Relaxed point defects in KSnP (P63mc)

Each is one defect in a periodic cell, named by the atoms that it adds and removes. Nearby atoms may have rearranged, and its site needn't be the most stable one. Unless it was free, the lattice is the bulk crystal's, which may come from another functional.

One K vacancy (K37P38Sn38, charge -1), relaxed in r2SCAN+rVV10:
113
Lattice="-3.974 -6.8831 12.8702 -9.9349 -3.4416 -12.8702 1.987 -17.2078 0" pbc="T T T"
Sn -7.945 -18.357 -9.968
Sn -7.946 -11.47 -9.957
Sn -9.933 -8.026 -9.956
Sn -7.951 -4.583 -9.969
P -5.957 -19.498 -8.685
P -7.947 -16.055 -8.655
P -9.935 -12.62 -8.69
P -5.959 -12.62 -8.684
P -7.948 -9.178 -8.681
P -9.933 -5.735 -8.685
K -7.942 -20.643 -6.443
K -9.931 -17.214 -6.433
K -5.963 -17.206 -6.433
K -7.949 -13.756 -6.423
K -3.972 -13.762 -6.427
K -9.934 -10.32 -6.433
K -5.957 -10.32 -6.434
K -11.914 -6.878 -6.436
K -7.951 -6.878 -6.428
K -5.959 -3.429 -6.432
Sn -11.923 -9.177 -3.575
Sn -7.945 -22.936 -3.521
Sn -9.933 -19.524 -3.499
Sn -5.953 -19.491 -3.5
Sn -11.922 -16.075 -3.522
Sn -7.973 -16.062 -3.498
Sn -3.989 -16.062 -3.523
Sn -9.956 -12.614 -3.541
Sn -5.982 -12.612 -3.504
Sn -1.997 -12.616 -3.523
Sn -7.944 -9.18 -3.524
Sn -3.978 -9.18 -3.515
Sn -5.949 -5.727 -3.506
Sn -3.961 -2.287 -3.541
P -1.993 -14.917 -2.277
P -11.955 -11.458 -2.309
P -9.936 -8.032 -2.277
P -1.96 -1.132 -2.306
P -9.94 -21.828 -2.238
P -5.955 -21.794 -2.239
P -11.925 -18.37 -2.24
P -7.95 -18.36 -2.225
P -3.952 -18.346 -2.24
P -9.961 -14.901 -2.238
P -5.973 -14.913 -2.241
P -7.976 -11.465 -2.241
P -3.982 -11.472 -2.239
P -5.959 -8.03 -2.241
P -1.986 -8.041 -2.245
P -3.955 -4.576 -2.241
K -10.01 -24.248 -0.024
K -11.925 -20.685 0.001
K -7.968 -20.678 0.005
K -3.958 -20.641 0.002
K -9.955 -17.191 0.003
K -5.943 -17.212 0.002
K -1.832 -17.201 -0.019
K 0.065 -13.927 -0.022
K -7.974 -13.759 0.002
K -3.96 -13.784 -0.007
K -12.022 -13.633 -0.02
K -1.973 -10.35 0.001
K -10.104 -10.318 -0.022
K -5.993 -10.332 0.002
K -7.976 -6.896 -0.006
K -3.963 -6.869 -0.003
K -0.005 -6.866 -0.006
K -1.904 -3.31 -0.02
Sn -7.947 -25.233 2.914
Sn -9.943 -21.809 2.92
Sn -5.959 -21.793 2.913
Sn -7.947 -18.354 2.911
Sn -3.957 -18.352 2.921
Sn 0.011 -18.349 2.897
Sn -9.942 -14.894 2.92
Sn -5.959 -14.91 2.917
Sn -1.985 -14.91 2.918
Sn -7.964 -11.473 2.92
Sn -3.971 -11.472 2.911
Sn 0.012 -11.486 2.919
Sn -5.958 -8.03 2.904
Sn -1.983 -8.028 2.908
Sn -3.964 -4.57 2.912
P -7.945 -22.939 4.19
P -5.961 -19.498 4.186
P -1.986 -19.5 4.207
P -7.951 -16.059 4.184
P -3.975 -16.056 4.194
P 0 -16.058 4.185
P -9.934 -12.618 4.217
P -5.96 -12.615 4.186
P -1.988 -12.616 4.191
P -7.944 -9.174 4.182
P -3.972 -9.176 4.179
P -5.956 -5.736 4.175
P -1.987 -5.737 4.183
K -5.955 -24.089 6.434
K -3.975 -20.652 6.436
K -5.957 -17.205 6.437
K -1.971 -17.21 6.438
K -7.94 -13.765 6.439
K -3.969 -13.76 6.444
K -5.957 -10.32 6.434
K -1.983 -10.317 6.437
K -3.973 -6.88 6.432
Sn -3.983 -22.946 9.295
Sn -1.99 -19.521 9.327
Sn -5.967 -12.627 9.346
Sn -3.98 -9.185 9.298
Sn -3.974 -16.086 9.361
P -1.991 -21.833 10.559
P -3.973 -18.387 10.629
P -3.976 -11.478 10.595
